Relaxed structures: amorphous SiO2/HfO2 with an oxide layer of 50% Ag and 50% Ta

Each slab has the added oxide between SiO2 below and HfO2 above. Learned potentials melted, quenched and relaxed it. DFT then relaxed only its middle, for up to 12 steps.

A slab (Ag4Hf24O108Si24Ta4), relaxed in r2SCAN:
164
Lattice="10.5 0 0 0 10.5 0 0 0 29" pbc="T T F"
O 3.55 8.438 5.197
O 6.117 7.909 5.259
O 8.722 7.001 5.43
O 0.806 8.001 5.392
O 2.307 5.9 5.639
Si 2.321 7.546 5.819
O 5.354 0.035 5.856
O 6.654 5.325 5.9
Si 4.986 8.916 5.884
Si 7.18 6.887 5.99
O 6.625 2.439 6.261
Si 10.06 7.42 6.296
O 7.717 10.283 6.725
Si 6.469 0.862 6.781
O 0.992 3.598 6.832
Si 6.401 3.985 6.842
Si 1.484 5.181 6.887
O 0.138 6.085 7.057
O 9.618 8.591 7.348
O 4.889 4.062 7.412
O 2.421 7.739 7.434
O 7.299 7.582 7.475
O 4.834 8.659 7.49
Si 8.091 9.01 7.713
O 7.447 4.266 8.041
O 2.571 5.163 8.113
Si 1.266 2.675 8.167
O 0.709 1.144 8.28
Si 3.432 8.661 8.284
O 2.777 10.134 8.277
O 6.251 1.048 8.406
O 2.889 2.609 8.358
Si 3.678 4.028 8.479
Si 1.528 0.034 9.236
O 7.795 9.484 9.201
O 0.606 3.636 9.375
Si 7.668 4.519 9.617
Si 6.742 0.121 9.666
O 3.614 8.077 9.745
O 0.796 9.14 9.687
O 9.039 5.303 9.884
O 4.2 4.177 9.967
O 0.816 6.299 10.125
O 7.883 3.037 10.166
Si 0.067 4.872 10.29
O 5.475 9.974 10.381
O 6.484 5.232 10.486
O 2.095 0.776 10.561
Si 0.645 7.846 10.731
O 7.574 0.771 10.902
Si 4.989 5.006 11.093
Si 8.416 2.053 11.285
Si 3.48 7.75 11.316
O 10.035 1.791 11.399
O 4.209 6.339 11.462
O 9.775 7.98 11.495
O 1.935 7.87 11.731
O 0.033 4.329 11.88
Si 2.664 1.218 12
Si 5.144 10.049 11.983
O 4.236 0.882 12.155
O 2.569 2.83 12.235
O 4.248 8.756 12.294
Ag 8.303 9.216 12.38
O 4.851 4.158 12.466
Ag 8.607 6.501 12.478
Si 10.128 2.923 12.626
O 8.432 2.829 12.762
O 6.438 10.083 12.907
O 1.832 0.483 13.178
Si 3.453 3.773 13.249
O 2.46 4.976 13.75
O 7.321 5.74 13.918
O 0.363 2.446 13.979
Ag 6.574 3.085 14.346
Si 1.031 0.98 14.503
O 4.038 2.958 14.51
Ag 5.811 0.139 14.772
O 10.34 10.435 14.839
O 9.953 5.253 15.088
Ta 1.305 5.336 15.28
O 9.085 7.79 15.434
Ta 8.015 5.941 15.566
O 1.996 1.078 15.796
O 7.846 0.137 16.118
O 1.7 6.941 16.061
Ta 9.287 9.461 16.125
O 7.278 4.269 16.18
Hf 3.787 2.136 16.297
O 1.924 3.921 16.301
O 6.761 7.157 16.359
O 5.136 0.749 16.613
O 4.956 3.099 17.637
O 0.084 9.476 17.562
Hf 6.756 0.25 17.942
O 0.338 5.556 17.949
O 8.137 8.964 17.913
O 0.206 2.141 18.007
O 8.159 5.824 17.971
O 5.619 8.992 18.013
O 2.642 9.162 18.049
O 2.743 2.064 18.095
O 7.684 2.125 18.127
O 5.632 5.74 18.124
Hf 6.758 3.998 18.164
O 2.834 5.625 18.164
Hf 1.648 7.265 18.163
Hf 1.454 0.435 18.334
Ta 6.685 7.366 18.309
Hf 1.441 3.872 18.376
O 5.241 0.571 19.379
Hf 9.268 2.154 19.476
Hf 9.453 5.664 19.498
O 0.061 7.511 19.496
Hf 4.108 9.201 19.48
Hf 9.376 9.175 19.55
Hf 4.219 2.305 19.564
Hf 4.215 5.653 19.595
O 0.03 0.351 19.767
O 10.491 3.88 19.812
O 5.294 7.443 19.807
O 7.97 0.288 19.861
O 5.379 3.916 19.92
O 8.029 3.985 19.879
O 7.962 7.424 19.939
O 2.731 0.38 19.983
O 2.751 3.863 19.983
O 2.777 7.427 19.951
O 3.875 2.164 21.63
O 9.124 2.162 21.628
O 3.876 5.653 21.628
O 9.124 5.659 21.628
O 3.878 9.154 21.624
O 9.13 9.156 21.628
O 1.345 2.157 21.819
O 6.595 2.159 21.822
O 1.346 5.656 21.819
O 6.596 5.656 21.825
O 1.35 9.157 21.827
O 6.601 9.155 21.817
Hf 2.462 0.408 22.109
Hf 7.713 0.409 22.105
Hf 2.465 3.908 22.111
Hf 7.714 3.908 22.111
Hf 2.465 7.406 22.106
Hf 7.716 7.406 22.11
Hf 5.127 2.157 23.215
Hf 10.376 2.157 23.213
Hf 5.127 5.655 23.216
Hf 10.378 5.656 23.214
Hf 5.13 9.154 23.208
Hf 10.377 9.156 23.215
O 1.021 0.408 23.638
O 3.83 0.409 23.58
O 6.272 0.404 23.63
O 9.078 0.411 23.581
O 1.025 3.904 23.637
O 3.831 3.914 23.589
O 6.276 3.903 23.64
O 9.082 3.914 23.586
O 1.027 7.404 23.636
O 3.834 7.407 23.579
O 6.277 7.408 23.637
O 9.084 7.409 23.585

A slab (Ag4Hf24O108Si24Ta4), relaxed in r2SCAN:
164
Lattice="10.5 0 0 0 10.5 0 0 0 29" pbc="T T F"
O 10.174 3.996 5.167
O 0.719 6.55 5.234
O 10.313 9.225 5.327
O 7.575 3.194 5.468
O 2.319 4.42 5.545
O 6.128 1.006 5.644
O 9.475 1.37 5.558
O 4.923 3.544 5.819
Si 0.816 5 5.799
Si 9.132 2.937 5.875
Si 0.765 8.012 5.938
O 2.261 8.677 5.998
Si 6.217 2.586 6.146
O 4.152 6.164 6.087
Si 10.264 0.127 6.212
O 5.412 8.695 6.221
Si 3.755 4.588 6.318
O 3.888 0.28 6.398
O 1.303 0.606 6.428
Si 5.433 10.312 6.539
Si 2.505 10.096 6.8
Si 4.936 7.294 6.964
O 0.504 5.069 7.397
O 6.242 6.45 7.411
O 9.269 3.171 7.479
O 0.287 7.834 7.482
O 9.679 10.195 7.674
O 6.409 2.52 7.771
O 8.171 8.088 7.832
O 3.454 4.271 7.882
O 6.099 10.469 8.022
Si 9.619 8.668 8.232
Si 9.75 4.507 8.264
O 4.032 7.667 8.268
O 8.523 5.543 8.39
Si 7.463 6.754 8.404
O 2.544 9.824 8.393
Si 6.594 1.3 8.832
Si 3.224 8.614 9.296
Si 3.192 4.209 9.442
O 7.897 0.602 9.555
O 2.094 2.989 9.828
O 10.189 4.149 9.777
O 10.081 8.8 9.767
O 6.754 6.803 9.854
O 1.958 7.799 9.915
O 2.137 5.311 10.022
O 5.898 1.98 10.145
O 4.501 4.138 10.307
Ag 1.842 1.021 10.492
Si 1.099 4.165 10.536
O 4.1 9.207 10.488
Si 0.834 8.538 10.802
Si 8.353 0.103 11.012
Si 5.638 3.286 11.118
O 6.814 4.435 11.2
O 9.884 0.688 11.31
Si 7.021 6.047 11.283
O 8.61 6.33 11.501
O 8.2 9.034 11.468
O 1.655 9.714 11.55
O 0.117 7.773 12.029
O 1.038 4.061 12.106
Si 9.013 7.737 12.195
O 7.773 1.012 12.292
Hf 3.516 9.257 12.444
O 6.241 6.837 12.474
O 5.166 2.804 12.559
Si 9.347 1.2 12.801
O 5.452 9.578 12.893
O 3.442 7.44 13.089
O 9.705 2.68 13.233
Si 0.541 3.545 13.564
O 8.428 7.763 13.684
Ta 6.557 8.349 13.784
O 9.745 0.064 13.854
Ag 5.899 1.221 14.095
O 2.804 10.311 14.053
O 1.687 2.535 14.157
Ag 5.109 3.942 14.33
O 0.146 4.743 14.53
O 2.658 5.096 14.651
Ta 3.732 6.631 14.806
O 7.347 9.844 14.799
O 5.449 7.713 15.121
Si 8.902 10.219 15.231
Ta 2.394 1.163 15.258
O 2.425 7.39 15.782
O 8.9 1.114 16.046
O 4.093 1.545 15.988
O 4.825 5.319 15.973
Ta 1.203 5.479 16.012
O 9.651 9.01 15.961
O 1.087 0.916 16.5
O 10.311 6.519 16.592
O 0.63 4.088 17.131
Ag 4.399 8.174 17.536
O 2.534 5.77 17.668
Hf 9.828 0.975 17.825
Hf 4.373 4.737 17.838
Hf 9.557 8.182 17.783
O 3.12 3.046 17.947
O 8.2 6.534 17.936
O 3.389 10.236 17.947
O 8.393 9.954 17.973
Hf 4.388 1.475 18.113
O 8.891 2.982 18.127
O 5.757 3.257 18.17
Hf 9.672 5.006 18.311
O 0.39 9.592 18.46
O 5.357 5.951 18.939
O 0.139 6.88 18.989
O 6.049 1.038 19.169
O 0.797 1.457 19.229
O 6.002 8.464 19.164
Hf 7.357 2.837 19.398
Hf 2.045 10.121 19.407
Hf 1.865 3.092 19.534
Hf 1.944 6.388 19.537
Hf 7.029 6.732 19.53
Hf 7.223 9.945 19.554
O 0.559 4.59 19.74
O 8.158 4.765 19.888
O 2.782 8.225 19.898
O 8.499 1.211 19.977
O 3.278 1.356 19.961
O 3.208 4.733 20
O 8.471 8.261 20.004
O 2.006 3.009 21.624
O 7.257 3.011 21.628
O 1.998 6.495 21.627
O 7.248 6.495 21.628
O 2.005 9.999 21.626
O 7.257 9.999 21.627
O 4.532 3.004 21.821
O 9.781 3.001 21.819
O 4.524 6.503 21.828
O 9.774 6.497 21.823
O 4.527 10 21.822
O 9.781 9.996 21.815
Hf 8.668 1.248 22.109
Hf 3.416 1.254 22.11
Hf 8.658 4.748 22.114
Hf 3.411 4.752 22.113
Hf 8.662 8.246 22.111
Hf 3.411 8.25 22.114
Hf 0.748 3 23.206
Hf 5.999 3.003 23.211
Hf 0.743 6.496 23.21
Hf 5.995 6.501 23.214
Hf 0.747 9.996 23.206
Hf 5.997 10 23.208
O 10.1 1.246 23.634
O 2.039 1.252 23.575
O 4.851 1.252 23.636
O 7.29 1.253 23.575
O 2.035 4.749 23.584
O 10.093 4.747 23.64
O 4.843 4.752 23.643
O 7.285 4.752 23.59
O 2.035 8.248 23.581
O 7.287 8.248 23.579
O 10.096 8.249 23.639
O 4.846 8.255 23.644

A slab (Ag4Hf24O108Si24Ta4), relaxed in r2SCAN:
164
Lattice="10.5 0 0 0 10.5 0 0 0 29" pbc="T T F"
O 3.506 0.895 5.109
O 6.03 0.002 5.236
O 8.492 1.073 5.337
O 0.724 1.404 5.259
O 3.828 8.836 5.548
Si 4.524 10.298 5.772
Si 2.151 1.126 5.992
Si 9.848 1.529 6.116
O 1.508 7.546 6.109
Si 7.138 0.727 6.182
O 4.62 3.964 6.221
O 7.426 4.479 6.165
O 1.972 4.996 6.318
O 9.909 5.659 6.399
O 9.697 3.078 6.523
Si 2.565 8.672 6.592
O 1.912 10.171 6.714
O 6.497 2.115 6.752
Si 6.124 3.7 6.824
Si 0.924 6.165 6.783
O 2.488 2.455 6.888
Si 3.104 3.962 6.888
Si 8.919 4.444 6.871
O 4.598 0.019 7.41
O 9.974 0.565 7.429
O 7.571 10.186 7.365
O 3.237 8.404 8.067
Si 8.942 10.105 8.248
O 6.092 4.233 8.367
O 3.309 4.565 8.354
O 0.801 6.593 8.352
O 8.658 4.427 8.49
O 9.435 8.549 8.482
Si 4.135 9.627 8.695
Si 7.324 4.218 9.411
Si 10.477 7.599 9.353
O 5.446 9.035 9.409
O 3.329 0.174 9.652
O 8.604 0.212 9.7
Ag 0.201 3.894 9.847
Si 3.667 4.211 9.913
O 4.232 2.674 10.137
O 7.408 2.792 10.127
O 0.889 8.582 10.279
O 4.592 5.433 10.467
O 7.29 5.399 10.502
O 9.832 6.602 10.476
Si 3.959 1.181 10.788
O 2.305 4.321 10.812
Si 5.696 9.235 11.004
O 5.23 0.276 11.312
Si 8.361 10.358 11.264
O 9.787 2.725 11.398
O 7.267 9.156 11.383
Si 8.242 2.614 11.551
O 4.883 7.989 11.644
Si 4.609 6.4 11.803
Si 0.566 9.028 11.831
O 9.774 9.965 11.874
O 7.798 1.127 12.111
O 3.035 1.401 12.084
Si 7.297 5.271 12.134
Si 10.024 6.388 12.101
Si 2.174 4.867 12.395
O 3.136 6.22 12.444
O 7.503 3.719 12.508
O 0.594 5.252 12.477
O 1.835 9.692 12.473
O 5.875 5.832 12.685
O 8.556 6.112 12.702
O 0.148 7.739 12.743
Si 2.62 0.356 13.276
O 2.635 3.857 13.501
Ag 4.653 3.589 13.918
O 3.918 10.121 13.911
O 1.781 1.014 14.476
Ag 6.868 1.082 14.474
O 10.21 9.916 14.846
O 6.492 3.398 14.869
O 0.445 3.027 15.221
Ta 0.038 1.141 15.617
Ag 2.801 2.849 15.757
Ta 0.313 8.336 15.806
O 2.128 9.039 15.825
Ta 3.977 9.712 15.811
O 8.745 1.614 15.937
O 8.779 5.043 15.915
O 0.952 6.527 15.883
O 5.188 0.758 15.986
O 9.019 7.811 16.106
O 5.005 8.278 16.146
Ta 7.032 4.444 16.224
Hf 0.217 4.603 16.322
O 5.719 5.728 16.342
O 0.118 0.661 17.432
O 1.931 4.727 17.607
O 3.6 10.383 17.634
O 3.862 2.899 17.668
O 6.958 3.183 17.703
O 10.106 3.289 17.757
O 0.295 8.403 17.785
Hf 5.076 1.342 17.943
Hf 5.41 7.056 17.882
O 6.989 8.382 17.909
Hf 8.722 7.256 17.999
O 7.017 0.68 18.073
Hf 8.753 1.72 18.082
O 3.445 7.609 18.133
Hf 1.66 6.717 18.321
O 7.388 5.791 18.371
O 10.183 5.856 18.379
O 4.961 5.328 19.082
Hf 3.351 4.019 19.256
Hf 3.47 9.351 19.43
O 8.968 0.276 19.52
Hf 0.232 4.152 19.478
Hf 6.699 4.222 19.479
Hf 0.229 9.725 19.462
Hf 6.998 9.654 19.464
O 5.133 0.106 19.615
O 1.897 0.104 19.668
O 5.225 2.853 19.847
O 8.666 3.121 19.814
O 5.339 8.106 19.848
O 8.8 8.191 19.809
O 1.716 2.878 19.875
O 1.866 5.475 19.88
O 1.641 8.098 19.903
O -0.001 4.036 21.527
O 3.484 4.037 21.527
O 6.989 4.036 21.523
O 3.493 9.285 21.535
O 6.997 9.286 21.536
O 10.498 9.287 21.531
O 3.496 1.509 21.727
O 7 1.511 21.724
O 10.498 1.51 21.729
O 3.492 6.761 21.728
O 6.993 6.76 21.719
O 10.492 6.761 21.722
Hf 1.746 2.627 22.015
Hf 5.246 2.626 22.009
Hf 8.749 2.625 22.012
Hf 1.742 7.878 22.015
Hf 5.244 7.878 22.019
Hf 8.744 7.878 22.015
Hf 3.497 0.041 23.118
Hf 6.999 0.043 23.118
Hf 10.498 0.039 23.119
Hf 3.489 5.288 23.112
Hf 6.991 5.29 23.108
Hf 10.492 5.292 23.112
O 1.749 1.19 23.545
O 5.25 1.19 23.538
O 8.747 1.19 23.545
O 1.743 3.998 23.489
O 5.239 3.997 23.478
O 8.743 4 23.479
O 1.738 6.44 23.542
O 5.244 6.437 23.54
O 8.739 6.44 23.539
O 1.745 9.247 23.49
O 5.246 9.248 23.491
O 8.751 9.247 23.488

A slab (Ag4Hf24O108Si24Ta4), relaxed in r2SCAN:
164
Lattice="10.5 0 0 0 10.5 0 0 0 29" pbc="T T F"
O 4.682 3.587 5.145
O 3.889 1.062 5.229
O 5.248 6.187 5.222
O 7.399 4.626 5.257
O 4.439 8.883 5.319
O 2.062 2.992 5.582
Si 5.783 4.693 5.64
O 0.279 1.008 5.661
O 9.86 3.636 5.833
Si 3.622 2.554 5.868
O 8.658 9.953 5.918
O 9.553 6.292 5.991
Si 5.192 7.603 6.017
Si 4.602 10.347 6.026
O 6.201 0.14 6.194
Si 0.587 2.57 6.153
Si 8.778 4.847 6.157
O 6.732 8.081 6.294
O 0.325 8.695 6.428
Si 10.162 10.208 6.459
Si 7.301 9.563 6.696
Si 10.303 7.266 7.082
O 5.727 4.439 7.232
O 4.367 7.405 7.387
O 3.867 2.398 7.487
O 4.069 10.345 7.571
O 8.222 4.952 7.704
O 1.017 6.368 7.698
O 0.714 2.523 7.769
O 10.142 0.188 8.013
O 9.318 7.638 8.326
O 7.586 9.566 8.299
Si 6.739 4.906 8.39
Si 4.22 1.172 8.513
Si 10.347 1.604 8.78
Si 4.479 6.776 8.861
O 3.229 5.74 9.025
O 5.975 6.178 9.009
O 8.922 2.315 9.065
O 5.701 1.345 9.189
Si 1.62 5.988 9.182
Si 8.511 8.651 9.283
O 6.853 3.89 9.611
O 3.228 0.971 9.77
O 0.959 4.64 9.859
O 4.323 7.911 9.989
O 0.622 1.442 10.154
Si 8.141 3.15 10.21
O 1.319 7.169 10.251
O 7.556 7.835 10.321
O 9.472 9.511 10.28
Si 6.172 1.139 10.741
O 9.078 4.259 10.909
O 6.531 10.109 10.999
O 7.44 2.053 11.195
Si 0.151 4.459 11.275
Si 3.493 0.734 11.363
Si 4.135 8.166 11.577
Si 6.984 8.672 11.594
O 4.894 1.511 11.687
Si 0.724 1.564 11.754
O 3.669 9.693 11.753
Si 1.331 7.16 11.923
Si 9.729 9.477 11.899
O 2.244 1.28 12.193
O 0.473 3.118 12.153
O 0.547 5.725 12.209
O 2.958 7.239 12.199
O 5.646 7.993 12.232
O 0.429 8.47 12.265
O 10.175 0.484 12.356
O 8.292 8.976 12.539
Ag 6.041 3.643 13.292
O 7.957 4.543 13.789
Ag 8.324 2.393 14.28
O 4.453 2.689 14.329
O 1.257 7.14 14.281
Ag 5.584 0.826 14.482
O 8.302 0.312 14.642
Ag 0.985 4.888 14.635
O 7.525 7.521 14.657
Ta 7.771 5.719 15.239
Ta 7.929 9.234 15.48
O 9.831 8.803 15.594
Ta 1.037 8.028 15.828
O 6.178 5.085 15.93
O 9.485 5.31 15.918
O 2.393 9.262 15.867
Ta 3.772 2.803 16.043
O 2.683 4.362 15.991
O 6.167 9.835 15.956
O 2.559 1.451 16.069
O 4.866 1.631 17.298
O 1.172 6.738 17.296
O 7.751 6.511 17.491
O 8.022 9.186 17.524
Hf 2.404 0.017 17.554
O 0.603 1.271 17.705
O 4.337 3.955 17.735
O 4.314 6.511 17.727
O 7.878 1.187 17.763
O 7.824 3.989 17.831
O 0.717 9.262 17.787
Hf 6.074 0.051 17.934
O 0.786 4.155 17.899
O 4.242 9.538 17.943
Hf 2.627 5.248 17.965
Hf 9.493 5.165 17.987
Hf 6.044 5.32 18.01
Hf 9.567 0.121 18.234
O 2.694 1.51 19.067
Hf 0.854 2.631 19.236
Hf 7.839 7.849 19.183
Hf 4.28 7.943 19.218
Hf 4.402 2.58 19.287
Hf 7.803 2.593 19.291
O 9.652 6.74 19.25
Hf 0.912 7.892 19.29
O 6.048 1.426 19.545
O 2.537 6.701 19.477
O 6.119 6.767 19.464
O 6.224 9.255 19.575
O 9.574 1.488 19.677
O 2.631 3.992 19.677
O 6.046 4.012 19.684
O 9.54 3.976 19.717
O 2.498 9.231 19.698
O 9.507 9.236 19.731
O 0.826 2.84 21.365
O 4.324 2.84 21.364
O 7.82 2.841 21.367
O 0.835 8.09 21.361
O 4.337 8.089 21.366
O 7.831 8.092 21.362
O 0.828 0.119 21.555
O 4.329 0.118 21.562
O 7.828 0.122 21.559
O 0.829 5.368 21.559
O 4.331 5.369 21.561
O 7.83 5.369 21.56
Hf 2.579 4.256 21.846
Hf 6.078 4.254 21.849
Hf 9.578 4.256 21.848
Hf 2.578 9.505 21.845
Hf 6.079 9.505 21.848
Hf 9.578 9.507 21.841
Hf 0.826 1.591 22.948
Hf 0.832 6.843 22.947
Hf 7.832 6.842 22.949
Hf 4.325 1.593 22.95
Hf 7.825 1.592 22.952
Hf 4.333 6.842 22.951
O 2.574 2.89 23.322
O 6.069 2.887 23.325
O 9.571 2.887 23.322
O 2.583 8.141 23.322
O 6.085 8.139 23.324
O 9.581 8.138 23.314
O 2.573 0.447 23.371
O 6.077 0.445 23.376
O 9.578 0.444 23.372
O 2.581 5.699 23.371
O 6.083 5.695 23.376
O 9.582 5.696 23.375

A slab (Ag4Hf24O108Si24Ta4), relaxed in r2SCAN:
164
Lattice="10.5 0 0 0 10.5 0 0 0 29" pbc="T T F"
O 6.951 3.549 5.131
O 6.337 0.711 5.2
O 4.456 2.57 5.501
O 8.089 6.135 5.456
O 9.718 8.455 5.513
Si 6.037 2.273 5.642
O 7.079 8.586 5.683
O 1.895 8.942 5.665
O 0.237 0.528 5.808
Si 8.378 7.651 6.048
O 2.039 2.406 6.138
Si 7.242 4.876 6.103
Si 0.393 9.435 6.106
Si 6.135 9.835 6.122
O 3.613 6.975 6.192
O 4.548 9.423 6.172
O 5.799 5.492 6.497
Si 3.227 8.515 6.52
O 9.952 2.892 6.629
Si 0.662 1.818 6.714
Si 3.451 2.865 6.757
O 3.433 4.455 7.039
Si 4.321 5.8 7.063
O 6.229 2.314 7.24
O 8.01 4.345 7.447
O 8.595 7.397 7.636
O 6.647 10.227 7.619
O 0.296 9.447 7.72
Si 8.977 3.139 7.911
O 2.76 8.645 8.094
Si 6.831 1.205 8.24
O 3.767 2.085 8.174
O 0.946 1.65 8.324
O 8.358 1.677 8.342
O 4.397 6.359 8.559
Si 1.286 8.733 8.781
O 0.512 7.299 8.958
Si 9.402 7.364 9.023
O 9.831 3.492 9.248
Si 0.574 2.529 9.628
Si 3.373 2.746 9.632
O 6.05 0.844 9.665
O 1.9 3.436 9.787
O 8.98 8.749 9.787
O 9.045 6.086 9.917
Si 5.12 6.921 9.93
O 5.381 8.552 9.946
O 4.392 3.883 10.129
O 6.565 6.235 10.176
O 1.323 9.554 10.157
O 3.292 1.476 10.598
Si 5.825 10.003 10.627
O 0.267 1.465 10.823
Si 7.919 6.159 11.063
O 4.254 6.282 11.171
Si 8.584 9.015 11.329
Si 0.741 10.494 11.335
O 7.267 9.93 11.395
Si 4.306 4.699 11.557
O 4.68 10.232 11.764
O 8.176 7.566 11.936
Si 3.462 0.77 12.018
O 9.907 9.76 12.035
O 8.058 5.044 12.182
O 1.979 0.164 12.381
O 5.467 3.992 12.513
O 3.128 4.169 12.592
O 3.978 1.748 13.207
Si 4.292 3.369 13.508
O 10.153 6.394 13.541
Ta 8.317 5.793 13.99
O 6.479 6.319 14.113
O 2.331 6.6 14.436
Ag 8.186 1.641 14.459
O 6.193 9.294 14.506
Ag 9.84 9.681 14.461
Si 0.75 6.375 14.731
O 3.433 9.236 14.707
O 6.058 1.627 14.945
Ta 4.777 0.118 15.103
O 4.469 3.736 15.053
O 8.401 4.389 15.123
O 8.397 7.36 15.249
Ag 1.119 1.506 15.426
O 0.563 4.946 15.461
Ta 6.401 7.72 15.459
O 3.273 1.234 15.705
O 0.584 7.687 15.745
O 4.651 7.167 15.915
Ta 2.857 7.788 15.911
O 9.639 2.154 16.025
Ag 2.554 4.033 16.107
O 9.142 9.877 16.492
Hf 5.77 2.951 16.575
O 5.091 10.269 16.823
Hf 9.768 4.228 16.878
Hf 9.344 7.864 17.207
O 2.658 9.291 17.238
O 6.937 7.991 17.271
O 6.587 4.465 17.461
O 2.583 6.697 17.539
Hf 8.848 1.047 17.555
O 9.183 5.93 17.554
Hf 3.264 0.715 17.736
O 6.96 1.581 17.703
O 1.063 4.126 17.906
O 1.441 1.422 17.957
O 4.534 2.377 17.98
O 0.505 8.249 18.414
O 9.378 2.922 18.459
O 4.618 7.939 19.049
O 8.602 8.562 18.989
O 4.28 4.903 19.078
Hf 2.376 5.131 19.072
Hf 2.713 8.372 19.078
O 9.766 0.555 19.304
Hf 6.472 8.456 19.282
O 4.238 0.217 19.394
Hf 0.522 2.272 19.407
Hf 6.164 4.971 19.384
Hf 5.809 1.423 19.555
Hf 10.248 9.21 19.899
O 7.008 6.689 20.029
O 1.736 9.96 20.027
O 6.947 10.344 19.994
O 6.767 3.215 20.055
O 2.034 3.359 20.119
O 1.998 6.779 20.104
O 0.559 1.539 21.696
O 5.807 1.54 21.703
O 0.559 5.04 21.698
O 5.808 5.039 21.703
O 0.559 8.539 21.698
O 5.809 8.539 21.703
O 3.086 1.534 21.898
O 8.334 1.535 21.898
O 3.086 5.035 21.896
O 8.335 5.035 21.898
O 3.087 8.535 21.895
O 8.337 8.534 21.899
Hf 1.974 3.285 22.181
Hf 7.222 3.285 22.187
Hf 1.973 6.784 22.181
Hf 7.223 6.785 22.187
Hf 1.974 10.284 22.182
Hf 7.223 10.284 22.187
Hf 4.559 1.533 23.288
Hf 9.811 1.534 23.282
Hf 4.558 5.034 23.287
Hf 9.81 5.034 23.283
Hf 4.558 8.533 23.286
Hf 9.811 8.533 23.285
O 0.606 3.286 23.653
O 3.413 3.285 23.709
O 5.855 3.286 23.661
O 8.666 3.285 23.709
O 0.607 6.787 23.655
O 3.413 6.784 23.708
O 5.854 6.787 23.661
O 8.665 6.784 23.712
O 0.606 10.288 23.655
O 3.414 10.284 23.709
O 5.854 10.286 23.659
O 8.666 10.284 23.71

A slab (Ag4Hf24O108Si24Ta4), relaxed in r2SCAN:
164
Lattice="10.5 0 0 0 10.5 0 0 0 29" pbc="T T F"
O 7.549 8.555 5.097
O 10.416 8.448 5.234
O 9.002 6.321 5.278
O 5.518 10.246 5.441
O 6.22 2.295 5.629
Si 8.935 7.883 5.638
O 3.552 1.296 5.739
O 8.865 1.651 5.822
O 2.024 6.709 5.891
O 2.268 9.375 5.85
O 0.997 1.225 5.967
O 0.493 4.634 6.037
Si 5.123 1.172 6.119
O 8.237 4.099 6.088
Si 1.264 8.144 6.138
Si 6.49 9.203 6.176
Si 7.66 2.62 6.341
Si 9.44 5.14 6.307
Si 2.34 0.419 6.373
Si 10.136 1.412 6.792
Si 1.809 5.321 6.757
O 5.609 8.139 7.032
O 3.163 4.462 7.059
O 8.773 8.165 7.247
O 7.305 10.165 7.224
O 9.89 0.076 7.67
O 0.75 8.021 7.687
O 5.156 1.197 7.757
O 10.246 2.674 7.821
O 9.471 5.821 7.784
O 7.465 2.416 7.945
Si 8.641 9.618 7.949
O 2.434 0.303 7.983
O 1.423 5.681 8.31
O 5.323 3.706 8.457
Si 4.047 4.688 8.451
O 4.529 6.225 8.463
Si 0.167 6.698 8.483
Si 5.025 7.752 8.507
Si 6.013 2.256 8.654
O 3.753 8.69 8.924
Si 2.903 9.985 9.317
Si 10.361 2.373 9.458
O 8.37 9.507 9.519
O 6.144 8.052 9.635
O 0.981 3.418 9.874
O 3.302 4.509 9.886
O 0.337 0.917 10.004
O 10.217 7.089 9.957
O 1.632 9.269 10.024
O 6.145 1.793 10.155
O 9.011 2.608 10.318
O 3.539 0.471 10.449
Si 7.237 8.85 10.495
Si 2.166 3.883 10.831
Si 0.754 10.204 10.981
Si 9.652 7.7 11.341
O 8.036 7.753 11.375
O 6.688 10.038 11.435
Si 6.324 1.118 11.6
O 10.165 9.211 11.638
O 2.823 2.681 11.657
O 1.434 4.858 11.926
Si 3.305 1.164 12.003
Si 8.999 2.537 11.957
O 1.774 0.192 12.202
O 4.932 1.188 12.409
O 7.521 1.947 12.353
O 9.326 4.085 12.38
O 10.095 6.664 12.489
O 10.168 1.608 12.586
Si 0.033 5.12 12.704
O 2.877 1.415 13.742
Ta 0.918 1.028 14.076
O 0.208 5.094 14.306
O 10.485 9.981 14.496
Ag 3.502 3.488 14.585
O 10.395 2.435 14.922
O 5.136 8.28 15.034
O 4.366 5.433 15.123
Ag 3.509 10.025 15.108
Ag 9.454 6.783 15.157
Ag 6.388 9.966 15.207
Ta 0.105 3.972 15.91
O 1.692 0.954 15.968
Ta 4.34 6.957 16.05
O 7.931 0.703 16.123
O 2.633 7.891 16.118
O 1.857 4.585 16.223
O 8.31 8.231 16.183
Hf 9.378 9.839 16.185
O 8.949 4.625 16.441
O 5.75 6.805 17.538
O 0.462 9.569 17.632
O 0.641 2.983 17.722
Hf 2.119 1.162 17.925
O 8.608 2.654 17.945
O 3.254 2.825 17.925
O 6.109 2.836 17.89
O 3.346 6.312 17.902
O 0.753 6.357 17.99
O 3.17 9.91 17.95
O 5.882 9.85 17.97
Hf 7.605 4.39 18.082
Hf 2.061 8.07 18.062
O 8.468 9.847 18.112
Hf 7.376 1.101 18.19
Hf 2.159 4.618 18.237
O 8.256 6.316 18.18
Hf 7.381 8.088 18.183
Hf 10.005 2.74 19.442
Hf 4.755 2.861 19.385
Hf 4.809 6.358 19.408
Ta 4.638 9.891 19.395
Hf 9.904 6.319 19.456
Hf 9.99 9.789 19.487
O 3.686 1.057 19.639
O 8.91 4.469 19.633
O 3.662 8.167 19.556
O 0.938 1.06 19.659
O 3.686 4.609 19.671
O 6.205 4.722 19.712
O 8.872 8.086 19.71
O 8.864 1.054 19.767
O 6.125 1.043 19.868
O 0.924 4.515 19.877
O 6.155 8.059 19.87
O 0.927 8.167 19.873
O 5.04 2.841 21.524
O 10.293 2.844 21.514
O 5.042 6.338 21.523
O 10.293 6.337 21.513
O 5.045 9.838 21.521
O 10.296 9.836 21.513
O 2.32 2.832 21.715
O 7.567 2.837 21.718
O 2.32 6.332 21.718
O 7.569 6.335 21.719
O 2.323 9.833 21.712
O 7.57 9.835 21.714
Hf 1.21 1.082 21.997
Hf 6.457 1.085 22.007
Hf 1.207 4.583 22
Hf 6.455 4.587 22.009
Hf 1.21 8.082 21.998
Hf 6.458 8.086 22.007
Hf 3.791 2.832 23.108
Hf 9.045 2.836 23.101
Hf 3.792 6.332 23.108
Hf 9.046 6.334 23.102
Hf 3.793 9.832 23.105
Hf 9.046 9.834 23.099
O 2.646 1.08 23.529
O 5.088 1.085 23.479
O 7.901 1.085 23.529
O 10.34 1.088 23.467
O 2.645 4.58 23.53
O 5.086 4.587 23.482
O 7.898 4.585 23.532
O 10.339 4.588 23.474
O 2.646 8.084 23.529
O 5.088 8.084 23.478
O 7.9 8.087 23.53
O 10.34 8.084 23.47
